Relaxed point defects in Ba9Sb2Te6 (P-31m)

Each is one defect in a periodic cell, named by the atoms that it adds and removes. Nearby atoms may have rearranged, and its site needn't be the most stable one. Unless it was free, the lattice is the bulk crystal's, which may come from another functional.

One Te vacancy (Ba36Sb8Te23, net moment 2 μB), relaxed in r2SCAN+rVV10:
67
Lattice="0 0 12.2819 17.2387 0 0 -8.6194 14.9292 0" pbc="T T T"
Sb 4.298 2.481 0.034
Sb 12.946 2.505 0.001
Sb 0.006 4.974 0.004
Sb 8.626 9.955 0.004
Sb -4.321 12.448 0.034
Sb 4.326 12.424 0.001
Ba 11.624 0 2.017
Ba 7.167 2.671 1.951
Ba -1.453 12.259 1.951
Ba 15.675 2.686 2.099
Ba 2.757 4.764 2.107
Ba 11.374 4.764 2.103
Ba -1.194 7.46 2.105
Ba 7.426 7.47 2.105
Ba -5.862 10.165 2.107
Ba 2.754 10.165 2.103
Ba 7.055 12.243 2.099
Ba 3.208 0 2.163
Te 14.406 0 4.099
Te 1.425 2.404 4.127
Te 9.989 2.42 4.131
Te -2.914 5.044 4.118
Te 5.725 4.979 4.1
Te 1.515 7.458 4.123
Te 10.134 7.471 4.123
Te 5.706 9.885 4.118
Te -2.894 9.95 4.1
Te -7.195 12.525 4.127
Te 1.369 12.509 4.131
Ba 17.231 0 6.148
Ba 12.92 2.485 6.139
Ba -0.015 4.976 6.145
Ba 8.621 4.975 6.143
Ba 4.309 7.467 6.14
Ba 12.928 7.462 6.14
Ba 0.002 9.954 6.143
Ba 8.605 9.953 6.145
Ba 4.301 12.444 6.139
Ba 8.64 0 6.163
Ba 4.264 2.561 6.206
Ba -4.356 12.368 6.206
Te 11.402 0 8.136
Te 7.191 2.424 8.124
Te -1.428 12.505 8.124
Te 2.855 0 8.171
Te -1.394 2.418 8.169
Te 2.902 5.043 8.179
Te 11.514 5.018 8.184
Te -1.522 7.468 8.166
Te 7.097 7.461 8.166
Te 2.895 9.911 8.184
Te 11.522 9.886 8.179
Te 7.225 12.512 8.169
Ba 14.105 0 10.182
Ba 1.559 2.679 10.209
Ba 5.865 4.767 10.187
Ba 14.48 4.762 10.185
Ba 1.191 7.467 10.178
Ba 9.81 7.462 10.178
Ba -2.755 10.162 10.187
Ba 5.861 10.168 10.185
Ba -7.061 12.25 10.209
Ba 5.626 0 10.274
Ba 10.127 2.613 10.256
Ba 1.508 12.316 10.256
Sb 8.62 5.02 12.272
Sb 0.001 9.91 12.272
